Relaxed point defects in NiP4 (P21/c)

Each is one defect in a periodic cell, named by the atoms that it adds and removes. Nearby atoms may have rearranged, and its site needn't be the most stable one. Unless it was free, the lattice is the bulk crystal's, which may come from another functional.

One interstitial H atom (HNi8P32), relaxed in r2SCAN with the lattice free:
41
Lattice="-3.6449 -4.7184 -6.6543 7.3718 -0.1344 13.3611 -9.6469 0.0818 -0.0727" pbc="T T T"
P -10.779 -3.965 -3.955
P -5.961 -3.998 -3.927
Ni -4.283 -2.399 -3.404
Ni -9.041 -2.316 -3.402
P -3.588 -3.861 -1.761
P -10.365 -1.309 -1.802
P -8.276 -3.846 -1.709
P -5.542 -1.434 -1.744
P -1.997 -2.838 -0.727
P -6.509 -3.083 -0.632
Ni -4.896 -4.649 -0.082
H -1.057 -3.882 -0.125
Ni -4.721 -0.058 -0.043
P -7.831 -1.659 0.44
P -3.135 -1.575 0.601
P -4.035 -3.313 1.625
P -6.116 -0.89 1.594
P -1.283 -0.907 1.625
P 0.83 -3.359 1.651
P -2.253 -4.073 2.735
P -7.048 -3.99 2.704
Ni -5.369 -2.393 3.266
Ni -0.543 -2.439 3.286
P -3.628 -0.727 3.802
P 1.235 -0.77 3.896
P -4.608 -3.855 4.939
P -6.652 -1.477 4.938
P -1.884 -1.493 4.939
P 0.23 -3.929 4.981
P 2.003 -3.21 6.09
P -2.89 -3.1 6.077
Ni 3.649 -4.76 6.655
Ni -5.75 -0.199 6.656
P 0.704 -1.784 7.172
P -4.17 -1.702 7.212
P -0.341 -3.371 8.309
P 2.428 -1.028 8.316
P -2.404 -0.924 8.276
P 4.476 -3.426 8.365
P 0.071 -0.791 10.509
P 4.912 -0.785 10.485
